Relaxed crystal structures

Li2PdAg (Fm-3m), relaxed in r2SCAN:
{"group": "Fm-3m", "cell": {"a": 6.074}, "sites": [["Ag", "4a", 0, 0, 0], ["Pd", "4b", 0.5, 0.5, 0.5], ["Li", "8c", 0.25, 0.25, 0.25]]}

Pd2AgZn (I4/mmm), relaxed in r2SCAN:
{"group": "I4/mmm", "cell": {"a": 4.272, "c": 6.615}, "sites": [["Zn", "2a", 0, 0, 0], ["Ag", "2b", 0, 0, 0.5], ["Pd", "4d", 0, 0.5, 0.25]]}

Pd4Ag3Cd (I4/mmm), relaxed in PBEsol:
{"group": "I4/mmm", "cell": {"a": 5.771, "c": 7.571}, "sites": [["Cd", "2a", 0, 0, 0], ["Ag", "2b", 0, 0, 0.5], ["Ag", "4c", 0, 0.5, 0], ["Pd", "8f", 0.25, 0.25, 0.25]]}

Pt2AgCd (I4/mmm), relaxed in r2SCAN:
{"group": "I4/mmm", "cell": {"a": 4.064, "c": 8.015}, "sites": [["Cd", "2a", 0, 0, 0], ["Ag", "2b", 0, 0, 0.5], ["Pt", "4d", 0, 0.5, 0.25]]}

Pd2AgHg (I4/mmm), relaxed in PBEsol:
{"group": "I4/mmm", "cell": {"a": 4.236, "c": 7.224}, "sites": [["Hg", "2a", 0, 0, 0], ["Ag", "2b", 0, 0, 0.5], ["Pd", "4d", 0, 0.5, 0.25]]}

Pd2AgHg (I4/mmm), relaxed in r2SCAN:
{"group": "I4/mmm", "cell": {"a": 4.311, "c": 7.211}, "sites": [["Hg", "2a", 0, 0, 0], ["Ag", "2b", 0, 0, 0.5], ["Pd", "4d", 0, 0.5, 0.25]]}

Pd2AgHg (P4/mmm), relaxed in r2SCAN:
{"group": "P4/mmm", "cell": {"a": 3.139, "c": 6.822}, "sites": [["Pd", "2g", 0, 0, 0.2474], ["Ag", "1c", 0.5, 0.5, 0], ["Hg", "1d", 0.5, 0.5, 0.5]]}

Pd2AgHg (Pmmm), relaxed in r2SCAN:
{"group": "Pmmm", "cell": {"a": 3.063, "b": 3.615, "c": 6.061}, "sites": [["Pd", "2t", 0.5, 0.5, 0.2481], ["Ag", "1a", 0, 0, 0], ["Hg", "1c", 0, 0, 0.5]]}
